Relaxed structures: Os3Ti on amorphous ZrO2

The learned potential PET-MAD made the oxide and the electrode by melting and quenching. DFT then relaxed the atoms toward forces of 0.1 eV/Å.

A periodic stack of oxide and electrode (O84Os61Ti20Zr42), relaxed in r2SCAN:
207
Lattice="10.5 0 0 0 10.5 0 0 0 26.4282" pbc="T T T"
Zr 9.435 0.115 0.323
Zr 1.875 2.756 0.278
Zr 7.202 3.19 0.334
Zr 1.842 8.031 0.253
Zr 9.557 5.531 0.516
O 3.071 4.221 0.897
O 5.602 9.747 0.867
O 0.436 9.387 1.004
O 0.417 1.457 1.136
O 0.733 6.586 1.116
O 3.373 6.691 1.087
O 3.094 1.354 1.285
O 8.288 1.549 1.327
O 6.043 7.098 1.345
O 5.736 1.87 1.401
O 5.762 4.442 1.518
O 2.968 9.172 1.489
O 0.568 4.11 1.606
O 8.305 4.279 1.795
O 8.343 9.478 1.834
O 8.76 6.727 2.05
Zr 6.757 0.19 2.237
Zr 1.756 0.141 2.294
Zr 2.129 5.439 2.367
Zr 4.523 8.034 2.371
Zr 9.717 2.783 2.6
Zr 7.067 5.786 2.796
Zr 5.169 3.101 3.085
Zr 9.318 8.275 3.308
O 5.438 9.525 3.393
O 3.705 4.561 3.453
O 1.1 1.903 3.563
O 2.935 7.13 3.586
O 0.363 9.696 3.686
O 6.241 1.325 3.891
O 8.935 1.29 3.95
O 5.576 6.88 3.856
O 9.507 3.98 4.119
O 6.445 4.207 4.104
O 2.83 9.944 4.102
O 3.79 2.008 4.205
O 1.407 4.936 4.371
O 0.239 7.212 4.382
O 8.243 6.614 4.514
O 8.256 9.258 4.697
Zr 4.514 0.23 4.871
Zr 2.439 3.346 5.038
Zr 0.128 0.867 5.084
Zr 4.186 6.068 5.079
Zr 1.702 8.408 5.155
Zr 9.949 5.473 5.317
Zr 7.577 0.674 5.454
O 4.323 4.115 5.833
Zr 7.185 7.825 5.942
O 3.44 7.735 6.045
O 6.1 9.672 5.978
O 0.891 2.47 6.061
O 1.072 10.018 6.264
O 6.337 1.901 6.389
O 5.889 6.178 6.399
O 8.31 4.553 6.532
O 9.171 1.045 6.576
Zr 6.338 3.863 6.587
O 4.012 0.36 6.809
Os 3.318 4.254 7.648
Ti 1.195 3.022 7.841
Ti 5.573 9.955 7.918
Os 10.324 7.535 7.962
Ti 3.162 7.753 8.003
Ti 3.678 1.619 8.181
Os 1.33 9.725 8.242
Ti 8.892 5.078 8.269
Os 1.078 5.472 8.412
Ti 6.128 6.279 8.384
Os 7.96 8.065 8.423
Ti 9.308 1.077 8.494
Os 5.51 3.951 9.313
Os 3.572 5.9 9.606
Os 5.257 8.154 9.645
Os 7.305 10.257 9.745
Os 1.496 1.232 9.825
Os 7.644 2.453 9.934
Os 10.235 3.486 9.942
Os 5.254 1.382 10.004
Os 1.6 7.814 10.009
Os 9.918 9.381 9.953
Os 3.263 9.85 9.974
Ti 3.086 3.299 10.356
Os 7.789 4.983 10.555
Ti 9.733 6.738 10.554
Os 1.3 5.232 10.892
Os 9.684 1.236 11.043
Ti 7.405 8.069 11.106
Os 5.557 5.927 11.33
Os 3.632 7.846 11.749
Os 5.365 9.777 11.739
Os 3.483 1.169 11.938
Os 1.414 9.668 11.924
Os 5.436 3.181 11.989
Os 1.172 2.734 12.118
Os 3.364 5.074 12.296
Ti 7.721 0.199 12.413
Os 7.933 2.914 12.434
Os 9.795 4.713 12.401
Os 1.221 7.11 12.577
Os 9.428 8.562 12.653
Os 7.717 6.149 12.861
Os 10.204 0.627 13.399
Os 5.499 1.066 13.788
Ti 6.404 8.261 13.818
Os 3.729 9.608 13.795
Os 5.503 5.281 13.88
Os 3.855 3.059 14.003
Ti 1.486 4.842 14.14
Ti 2.022 1.088 14.268
Ti 3.478 7.048 14.343
Os 10.289 3.006 14.361
Os 0.98 9.005 14.392
Os 7.994 1.718 14.614
Ti 9.628 6.862 14.615
Os 8.174 4.454 14.735
Os 8.864 9.514 14.971
Ti 5.872 3.118 15.692
Os 3.445 4.739 15.915
Os 4.082 0.805 16.036
Os 5.165 8.866 15.964
Os 10.195 0.909 16.102
Os 5.883 6.288 16.079
Os 6.77 0.297 16.227
Os 1.451 6.796 16.152
Os 10.327 4.782 16.302
Os 2.619 9.231 16.267
Os 1.542 2.917 16.365
Os 7.553 8.192 16.49
Os 0.063 8.941 16.847
Ti 8.731 2.728 16.956
Os 8.142 5.766 17.024
Os 3.769 7.04 17.061
Os 1.771 0.669 17.463
Os 3.856 2.763 17.647
Os 6.672 4.069 17.932
Os 1.856 4.957 17.949
Os 10.152 6.787 17.955
Ti 6.133 1.583 18.242
Ti 4.544 5.025 18.508
O 1.73 0.53 19.443
Zr 1.888 2.596 19.707
O 10.029 6.909 19.917
O 6.817 1.161 20
O 1.761 4.821 20.101
O 2.582 7.845 20.093
O 10.314 2.879 20.182
O 4.569 5.267 20.405
O 6.638 7.254 20.512
O 8.393 4.441 20.618
Zr 8.294 2.417 20.707
Zr 2.62 9.681 20.657
O 4.692 9.958 20.688
Zr 6.588 5.33 20.844
Zr 10.302 5.04 20.86
Zr 2.993 6.249 21.197
O 3.142 2.104 21.28
Zr 5.179 1.39 21.39
Zr 9.795 8.175 21.539
O 0.695 9.651 21.508
O 8.142 9.265 21.559
O 6.441 3.099 21.664
Zr 6.068 8.687 21.705
O 1.084 6.707 22.157
O 8.966 6.444 22.322
O 4.281 7.594 22.35
O 6.291 0.122 22.632
O 8.789 1.537 22.563
O 0.095 4.205 22.673
O 2.774 4.786 22.75
O 2.865 9.851 22.759
O 6.256 5.504 22.886
O 1.102 1.746 23.138
O 4.692 2.139 23.245
Zr 2.815 2.839 23.394
O 9.819 9.014 23.545
Zr 8.127 10.243 23.501
Zr 0.965 10.287 23.503
O 8.134 3.932 23.679
O 6.97 8.18 23.727
Zr 6.049 3.614 23.751
Zr 1.188 5.608 23.869
Zr 9.811 2.861 24.039
Zr 7.956 6.123 24.007
Zr 3.649 8.417 24.102
O 4.257 4.176 24.799
O 9.916 0.828 24.876
O 1.288 3.68 24.921
O 9.98 5.806 24.943
O 2.378 6.871 24.95
O 4.831 9.793 24.948
O 1.937 9.334 25.08
O 3.002 1.734 25.251
O 6.279 2.044 25.317
O 4.964 7.186 25.301
O 6.63 4.784 25.542
O 7.822 9.976 25.569
O 8.054 6.973 25.92
Zr 6.552 8.341 25.928
O 9.163 3.459 26.02
Zr 4.674 0.925 26.097
Zr 4.663 5.399 26.307

A periodic stack of oxide and electrode (O84Os61Ti20Zr42), relaxed in r2SCAN:
207
Lattice="10.5 0 0 0 10.5 0 0 0 26.3167" pbc="T T T"
O 10.468 8.35 0.338
Zr 6.557 8.5 0.326
Zr 4 0.056 0.419
Zr 7.785 1.746 0.461
Zr 3.551 3.386 0.714
O 7.338 3.803 0.956
O 7.05 10.439 1.032
O 9.599 2.435 1.084
O 10.149 4.914 1.25
O 5.898 6.673 1.219
O 1.697 2.771 1.339
O 2.118 0.029 1.433
O 4.803 8.959 1.409
O 2.428 7.346 1.516
Zr 9.571 6.845 1.638
O 4.537 1.659 1.737
O 8.043 8.29 1.813
O 10.229 0.028 2.001
O 3.914 4.841 2.068
Zr 4.189 7.101 2.351
Zr 1.511 8.817 2.535
Zr 8.7 3.749 2.567
O 7.649 1.763 2.672
Zr 8.297 10.053 2.751
Zr 1.184 1.662 2.928
O 8.342 5.803 2.936
O 10.462 7.745 3.172
O 3.354 8.62 3.526
Zr 5.649 1.39 3.612
O 10.292 2.951 3.615
O 6.549 10.062 3.841
O 2.552 2.747 3.992
O 5.641 3.321 4.115
Zr 3.772 4.456 4.11
O 4.952 6.283 4.205
O 1.475 10.207 4.193
O 2.289 5.772 4.287
O 8.17 3.969 4.658
O 9.068 10.043 4.683
Zr 8.268 6.117 4.946
O 4.056 0.951 4.976
Zr 3.36 9.566 5.297
O 7.313 7.852 5.355
O 6.679 1.377 5.609
O 10.063 5.614 5.609
O 0.568 1.643 5.742
Zr 10.031 3.444 5.669
Zr 7.312 9.944 5.929
O 3.262 7.637 6.028
Zr 0.143 10.1 5.97
Zr 6.511 3.342 6.101
O 4.21 3.84 6.098
Zr 1.655 6.302 6.059
Zr 5.345 7.101 6.089
O 5.285 9.245 6.118
Zr 2.615 2.184 6.186
O 1.486 4.017 6.235
O 6.814 5.457 6.29
O 0.441 8.05 6.53
O 2.202 10.482 6.784
O 8.514 2.881 6.878
O 9.097 10.258 7.267
Os 3.799 4.998 7.897
Os 5.512 9.316 8.21
Os 1.194 4.378 8.289
Ti 10.087 7.459 8.255
Os 7.618 5.365 8.544
Ti 2.328 0.12 8.713
Ti 8.89 3.104 8.709
Os 7.427 7.856 8.731
Os 3.406 2.705 8.823
Os 4.715 6.965 8.896
Os 5.89 3.474 9.11
Ti 9.749 0.007 9.153
Os 5.097 0.906 9.374
Os 0.842 2.106 9.373
Os 2.083 6.29 9.672
Os 9.934 5.416 9.752
Os 3.405 8.757 9.901
Os 7.371 1.563 10.213
Os 0.842 8.608 10.235
Os 4.14 4.744 10.534
Ti 6.41 6.157 10.507
Os 6.658 9.438 10.611
Os 8.851 7.935 10.757
Os 7.858 4.152 11.017
Os 3.029 1.832 11.13
Os 9.759 2.298 11.222
Ti 1.577 4.191 11.199
Os 8.83 10.459 11.467
Ti 1.169 0.272 11.581
Os 4.485 10.263 11.643
Ti 5.577 2.493 11.757
Os 0.557 6.446 11.979
Os 5.421 7.733 12.229
Os 2.615 8.443 12.421
Os 3.326 6.121 12.467
Os 8.109 6.385 12.659
Os 9.678 4.325 12.832
Os 5.801 4.988 12.821
Ti 10.371 8.643 12.932
Os 1.118 2.325 13.114
Os 3.54 3.573 13.092
Os 7.735 2.486 13.229
Os 7.663 8.949 13.231
Os 3.575 1.074 13.594
Os 6.221 0.555 13.748
Os 9.606 0.741 13.763
Os 1.489 4.822 13.93
Ti 4.543 9.003 14.13
Os 1.614 10.222 14.339
Os 6.374 6.904 14.583
Os 10.01 6.349 14.686
Ti 5.37 3.155 14.825
Ti 2.025 7.316 14.82
Ti 7.822 4.695 14.868
Os 4.112 5.553 14.921
Os 10.046 3.173 15.25
Os 9.558 9.029 15.211
Os 2.18 2.542 15.486
Os 7.81 1.374 15.761
Os 6.87 9.353 15.772
Ti 4.671 0.723 16.023
Os 0.055 0.823 16.2
Ti 1.242 5.027 16.43
Os 4.46 7.942 16.422
Os 8.247 7.2 16.528
Os 2.095 9.307 16.659
Os 6.025 5.595 16.764
Os 0.398 7.407 16.916
Os 3.857 3.728 17.011
Os 8.705 4.734 17.145
Os 6.576 3.102 17.226
Os 3.209 6.035 17.521
Os 8.777 9.87 17.501
Os 2.57 1.252 17.593
Os 6.37 0.398 17.869
Os 0.605 2.963 17.924
Ti 6.489 7.983 18.058
Ti 8.835 2.013 18.188
Ti 4.016 9.639 18.332
Ti 0.564 10.35 18.533
Ti 4.731 2.17 18.901
Zr 0.637 5.569 19.278
O 2.524 6.442 19.361
O 1.417 3.699 19.822
O 6.943 8.182 19.901
O 5.636 0.497 19.976
O 9.542 6.283 20.122
O 3.584 9.086 20.123
Zr 7.673 10.175 20.099
O 8.549 1.769 20.163
O 0.659 0.349 20.37
O 3.259 1.882 20.456
O 5.3 3.328 20.52
Zr 7.253 3.41 20.702
Zr 0.17 2.375 20.859
Zr 3.302 3.892 21.136
Zr 3.178 7.254 21.093
O 4.545 5.824 21.175
Zr 8.143 7.086 21.187
O 9.046 8.988 21.306
Zr 4.038 0.263 21.375
O 9.444 3.786 21.6
O 7.236 5.209 21.637
O 1.954 5.494 21.696
O 1.55 8.225 21.986
Zr 0.228 9.783 22.025
O 6.426 7.569 22.378
O 1.802 2.994 22.509
O 9.97 1.158 22.562
O 7.131 10.479 22.574
O 2.171 0.108 22.688
O 7.225 2.703 22.674
O 4.247 9.135 22.741
O 4.406 1.528 22.972
Zr 5.445 5.976 23.093
O 9.003 6.613 23.11
O 4.076 4.223 23.162
Zr 8.731 4.499 23.328
O 3.494 6.824 23.41
Zr 6.177 9.085 23.649
Zr 8.349 1.2 23.751
Zr 1.983 5.297 23.76
Zr 2.439 8.628 23.847
Zr 2.409 1.658 23.94
Zr 5.444 2.855 24.132
O 0.144 9.377 24.12
O 6.763 4.705 24.155
O 0.04 4.818 24.328
O 1.248 7.064 24.522
O 8.922 3.024 24.81
Zr 9.629 7.619 24.768
O 5.825 7.046 24.931
O 7.856 8.796 24.854
O 6.668 1.606 25.069
O 0.902 1.698 25.261
O 2.454 10.015 25.338
O 5.26 9.701 25.353
O 3.85 1.856 25.468
O 2.248 4.11 25.475
O 9.057 0.533 25.599
O 5.02 4.12 25.802
Zr 0.221 3.562 26.068
O 8.44 6.467 26.075
Zr 6.597 5.377 26.189
Zr 0.389 10.393 26.215

A periodic stack of oxide and electrode (O84Os61Ti20Zr42), relaxed in r2SCAN:
207
Lattice="10.5 0 0 0 10.5 0 0 0 26.3354" pbc="T T T"
O 8.651 4.408 0.007
Zr 7.782 9.471 0.019
O 4.098 10.362 0.097
Zr 1.662 5.726 0.157
Zr 6.039 6.405 0.169
Zr 7.586 2.606 0.36
O 0.337 0.922 0.597
Zr 1.759 2.43 0.776
O 4.125 6.97 0.754
O 5.703 1.767 0.858
O 1.656 7.741 0.869
O 8.154 0.777 1.007
O 6.189 4.48 1.069
O 7.779 6.873 1.138
O 0.009 5.956 1.433
O 6.263 9.21 1.405
O 2.056 4.264 1.714
Zr 4.524 3.605 1.839
O 9.121 9.149 1.791
O 3.257 1.523 1.957
Zr 8.761 5.241 2.064
Zr 5.128 0.274 2.3
Zr 9.716 0.696 2.345
O 8.594 2.925 2.296
Zr 0.331 7.818 2.48
O 3.607 9.305 2.641
O 0.82 1.952 2.803
Zr 7.478 8.312 2.91
O 5.966 6.961 2.967
Zr 3.86 7.228 2.971
O 3.97 5.117 3.086
O 0.743 9.801 3.077
O 5.398 2.433 3.208
O 9.161 7.052 3.35
O 1.842 6.756 3.478
Zr 2.262 0.656 3.578
O 6.774 10.227 3.577
O 10.139 4.421 3.756
Zr 1.635 4.584 3.832
O 7.428 4.772 3.776
O 2.741 2.922 4.333
O 9.07 1.001 4.432
Zr 8.541 3.167 4.414
O 4.172 0.579 4.478
Zr 6.331 6.088 4.888
O 4.461 7.142 4.944
O 7.33 8.032 5.012
Zr 4.646 2.69 5.058
O 6.797 2.207 5.43
Zr 7.045 0.233 5.54
O 1.744 0.311 5.586
O 5.012 4.643 5.65
O 1.856 5.129 5.888
O 9.769 2.928 6.073
Zr 10.329 0.907 6.203
O 7.9 5.68 6.282
O 5.475 9.745 6.338
Zr 3.592 5.975 6.395
O 10.041 9.319 6.411
Zr 8.687 7.685 6.502
Zr 3.55 10.274 6.59
O 0.057 6.865 6.696
O 3.931 1.8 6.792
O 2.801 8.116 6.81
Ti 0.994 8.441 7.427
Ti 0.827 5.453 7.726
Os 9.952 3.329 8.01
Os 8.56 10.232 7.987
Ti 7.832 5.235 8.125
Os 6.167 9.054 8.171
Ti 3.877 2.354 8.584
Os 5.559 6.336 8.664
Ti 3.534 7.855 8.707
Os 6.585 1.233 8.815
Os 3.333 4.99 8.992
Ti 0.216 1.295 9.243
Os 8.124 7.698 9.164
Os 1.94 9.853 9.316
Os 5.751 3.81 9.521
Os 1.57 3.474 9.604
Os 8.214 3.019 9.72
Os 4.366 10.226 9.659
Os 1.012 7.33 9.813
Os 9.936 9.386 10.09
Os 10.003 5.029 10.279
Os 5.774 8.072 10.517
Ti 7.313 10.207 10.493
Os 7.413 5.514 10.78
Os 2.679 1.649 10.896
Os 5.246 1.733 11.135
Os 4.594 5.712 11.062
Os 3.133 7.99 11.289
Os 9.403 1.283 11.385
Os 1.891 5.588 11.433
Os 9.056 7.399 11.586
Ti 1.369 10.321 11.884
Os 0.671 3.157 11.978
Os 8.606 3.651 12.226
Os 6.019 3.849 12.165
Os 4.885 9.957 12.232
Ti 3.417 3.577 12.562
Os 0.883 7.779 12.723
Os 7.211 8.777 12.757
Os 9.547 9.752 12.805
Os 7.323 0.997 12.881
Os 10.285 5.443 12.97
Ti 5.304 7.235 12.963
Os 7.55 5.767 13.462
Os 2.256 1.428 13.631
Os 2.999 6.442 13.738
Os 3.035 9.062 13.701
Os 4.998 1.708 13.802
Ti 10.099 1.854 14.044
Os 5.008 4.671 14.387
Os 1.387 3.902 14.475
Ti 8.886 7.677 14.543
Ti 7.21 2.94 14.707
Os 0.687 9.723 14.773
Ti 5.83 9.647 14.867
Os 9.257 4.448 15.071
Os 8.229 10.41 15.114
Ti 0.872 6.524 15.227
Os 5.211 7.117 15.357
Os 3.473 2.865 15.527
Os 3.628 0.303 15.557
Os 7.093 5.531 16.11
Os 2.937 8.106 16.076
Os 1.262 1.537 16.227
Os 3.181 5.422 16.259
Os 5.992 1.323 16.509
Os 9.202 1.847 16.471
Os 7.482 7.984 16.63
Os 5.383 3.916 16.905
Os 10.011 8.916 16.85
Ti 0.644 4.061 16.974
Os 9.473 6.291 16.954
Os 4.989 9.348 17.394
Os 2.136 9.89 17.546
Ti 7.866 3.556 17.644
Ti 4.949 6.693 17.74
Ti 7.691 10.286 17.703
Os 3.585 1.53 17.763
Ti 1.182 7.211 17.98
Os 10.412 0.383 18.191
Os 2.9 3.881 18.166
Zr 5.91 1.497 19.386
O 7.661 0.357 19.523
O 7.339 3.158 19.484
O 5.222 6.601 19.597
O 1.087 7.139 19.877
O 2.775 4.739 19.955
O 0.029 0.003 20.246
Zr 5.352 8.643 20.193
Zr 4.832 4.74 20.316
O 4.606 2.722 20.429
O 7.429 8.382 20.412
O 10.428 3.28 20.497
Zr 0.838 5.15 20.592
O 5.144 0.107 20.784
O 9.237 5.499 20.936
Zr 1.648 8.966 20.939
Zr 8.633 10.001 21.128
Zr 8.387 3.6 21.164
O 3.511 8.143 21.163
O 2.356 0.291 21.433
O 6.7 5.009 21.485
O 8.844 1.634 21.747
Zr 0.61 1.663 21.66
Zr 7.879 6.85 21.771
O 9.494 8.288 21.944
Zr 4.028 1.466 22.015
O 2.322 2.685 22.053
O 6.272 2.298 22.285
O 4.291 5.187 22.26
O 1.623 5.376 22.4
O 5.952 7.722 22.357
O 1.509 7.986 22.726
O 7.397 10.102 22.72
Zr 3.226 6.807 22.944
O 0.004 0.189 22.964
O 0.224 3.212 23.339
O 8.094 3.802 23.272
Zr 5.886 4.162 23.368
O 4.518 0.306 23.638
Zr 7.65 1.501 23.582
O 8.778 6.439 23.577
O 4.146 2.931 23.711
Zr 5.792 9.141 23.789
Zr 2.181 3.732 23.864
Zr 10.281 7.933 23.89
O 3.968 8.121 24.351
Zr 9.575 4.551 24.558
O 2.8 5.616 24.706
O 5.955 5.517 24.758
Zr 0.357 0.519 24.918
O 6.402 2.721 24.919
O 2.067 1.668 25.028
O 0.245 6.311 25.045
O 6.695 0.192 25.073
O 8.993 1.926 25.092
O 1.447 9.298 25.056
O 9.36 9.315 25.063
O 6.614 8.09 25.303
Zr 4.626 1.575 25.369
O 0.912 3.928 25.709
Zr 3.082 8.742 26.088
O 3.635 3.182 26.32

A periodic stack of oxide and electrode (O84Os61Ti20Zr42), relaxed in r2SCAN:
207
Lattice="10.5 0 0 0 10.5 0 0 0 25.8235" pbc="T T T"
Zr 6.976 5.476 0.217
O 2.369 10.281 0.243
Zr 3.608 6.938 0.429
Zr 8.962 8.596 0.435
Zr 9.724 3.484 0.493
O 4.873 8.616 0.478
O 1.035 2.248 0.587
O 8.187 1.935 0.815
Zr 6.05 2.138 0.924
O 7.379 7.373 1.081
O 1.877 7.768 1.086
O 10.432 10.1 1.099
O 0.68 4.689 1.221
O 5.2 5.692 1.163
O 3.191 3.482 1.586
O 8.331 4.849 1.824
O 9.907 7.42 1.752
O 5.194 0.533 1.95
O 7.849 9.749 1.856
Zr 5.872 9.077 2.233
Zr 1.667 9.532 2.283
O 6.18 3.474 2.435
Zr 1.091 6.232 2.432
Zr 9.168 0.686 2.523
O 3.255 6.358 2.543
O 9.879 2.711 2.556
Zr 1.556 2.781 2.667
O 2.472 0.871 2.756
Zr 4.364 4.538 2.821
Zr 8.337 6.798 3.054
O 3.853 8.998 3.141
O 6.392 7.646 3.548
Zr 8.059 3.617 3.552
O 1.871 4.571 3.645
O 0.151 10.455 3.639
O 7.853 1.508 3.802
O 1.459 8.023 3.818
Zr 4.171 0.633 3.995
O 10.228 5.979 3.96
O 4.163 2.702 4.074
O 7.661 5.435 4.361
O 5.968 10.166 4.394
Zr 3.438 7.277 4.541
O 8.777 8.114 4.526
O 1.113 2.394 4.636
O 4.399 5.406 4.632
O 6.717 3.372 5.279
O 9.29 3.535 5.314
Zr 6.789 8.424 5.447
O 2.953 10.408 5.36
Zr 1.14 0.582 5.496
Zr 0.884 4.314 5.535
Zr 0.03 7.43 5.556
Zr 7.061 1.333 5.715
O 1.94 6.519 5.818
Zr 4.702 3.679 5.943
O 4.838 7.802 5.97
O 0.152 9.372 6.293
O 7.723 9.988 6.321
O 2.72 3.759 6.388
O 5.155 1.566 6.507
Zr 7.889 4.87 6.474
O 10.008 5.617 6.534
O 7.683 6.967 6.599
O 5.663 5.264 6.934
Os 9.265 2.451 7.111
Ti 9.286 10.476 7.315
Ti 4.758 6.883 7.773
Os 0.949 1.746 8.065
Ti 2.62 3.88 8.312
Os 2.211 6.586 8.255
Os 1.102 9.29 8.397
Ti 5.135 1.772 8.48
Os 0.128 4.681 8.451
Os 7.518 7.216 8.534
Os 5.525 4.136 8.671
Os 7.706 2.78 8.907
Os 10.253 7.274 9.111
Os 8.555 9.312 9.307
Os 3.279 8.928 9.361
Os 5.864 9.086 9.407
Os 9.846 1.162 9.827
Ti 8.257 5.206 9.777
Ti 2.174 0.723 9.98
Os 7.096 0.737 10.126
Os 3.818 5.56 10.112
Os 5.945 6.704 10.41
Os 1.259 3.206 10.47
Os 1.916 7.085 10.73
Os 3.968 3.034 10.775
Os 4.523 0.342 10.911
Os 0.1 5.371 10.929
Os 0.178 9.224 10.87
Os 6.382 4.092 11.201
Os 8.56 7.375 11.319
Os 8.777 2.869 11.407
Os 6.271 8.904 11.853
Os 2.544 9.344 11.906
Ti 8.615 10.013 12.039
Os 0.411 1.146 12.145
Os 2.534 4.976 12.309
Ti 6.301 1.595 12.37
Os 3.962 7.204 12.373
Os 2.851 1.69 12.665
Os 6.533 6.174 12.816
Os 9.049 5.289 12.919
Ti 0.373 7.365 12.884
Ti 0.502 3.563 13.052
Os 4.746 3.935 13.208
Os 4.396 10.113 13.464
Os 8.826 1.665 13.688
Os 7.209 3.735 13.834
Os 8.198 7.983 13.824
Os 0.553 9.745 13.829
Os 6.906 10.31 14.137
Os 5.604 8.036 14.367
Os 5.03 1.867 14.605
Ti 3.612 5.837 14.639
Os 0.863 5.575 14.698
Ti 2.579 8.453 14.724
Os 2.747 3.235 14.876
Ti 0.668 1.636 15.037
Os 9.473 3.707 15.249
Os 2.876 0.42 15.412
Ti 7.838 5.858 15.41
Os 10.062 7.743 15.54
Os 9.058 10.204 15.494
Os 7.331 1.871 15.826
Os 5.58 4.167 16.065
Os 5.342 10.147 16.279
Os 4.865 7.263 16.525
Os 7.343 8.429 16.515
Os 0.899 9.786 16.631
Os 1.917 6.955 16.75
Os 1.654 4.273 16.802
Os 9.919 5.58 16.995
Ti 4.437 2.007 17.099
Os 9.78 1.394 17.154
Ti 3.854 5.184 17.509
Os 6.895 5.994 17.627
Ti 3.362 9.129 17.618
Ti 7.518 0.16 17.719
Ti 7.853 3.63 17.693
Os 1.984 1.435 17.787
Ti 9.336 7.869 17.961
Os 10.434 3.437 18.298
O 0.075 9.2 18.757
O 3.709 2.249 18.996
O 2.159 7.515 18.956
O 4.268 9.164 19.399
O 3.834 5.126 19.505
O 7.69 0.137 19.652
Zr 0.051 0.682 19.739
O 7.518 3.325 19.658
O 9.642 6.873 19.73
Zr 2.295 3.619 19.757
Zr 5.901 4.768 19.999
O 5.847 7.013 20.097
Zr 3.421 0.526 20.161
O 0.257 3.979 20.161
Zr 8.992 5.042 20.203
Zr 3.759 7.227 20.181
Zr 6.253 9.218 20.183
Zr 0.67 8.015 20.456
O 5.464 0.499 20.819
O 1.739 1.764 20.91
O 2.226 9.551 20.978
Zr 7.245 1.741 21.107
O 9.54 1.872 21.212
O 10.11 9.639 21.16
O 5.57 3.146 21.28
O 7.202 5.364 21.543
O 2.303 7.045 21.67
O 7.514 8.381 21.724
O 2.112 4.218 21.75
O 4.707 8.358 21.837
O 4.654 5.612 22.025
O 9.531 4.486 22.229
Zr 0.526 2.939 22.329
Zr 6.185 7.032 22.345
O 10.25 7.305 22.287
O 7.872 0.247 22.609
Zr 2.723 8.914 22.891
Zr 9.229 9.115 22.856
O 7.331 2.68 22.964
Zr 5.828 4.032 23.17
Zr 2.881 5.488 23.181
Zr 9.864 5.809 23.629
O 0.91 9.575 23.618
O 3.893 10.321 23.553
O 3.941 3.739 23.691
O 1.709 1.976 23.879
O 0.998 4.718 23.981
O 6.314 5.978 24.126
O 3.251 7.414 24.168
Zr 7.933 1.313 24.328
O 9.764 2.273 24.475
O 8.914 7.613 24.46
O 9.188 10.174 24.756
Zr 0.71 0.56 25.034
O 8.827 4.903 25.129
O 6.339 0.543 25.305
O 6.383 3.574 25.282
Zr 2.691 3.234 25.357
O 3.009 5.257 25.36
Zr 4.294 10.458 25.436
O 4.221 1.962 25.677
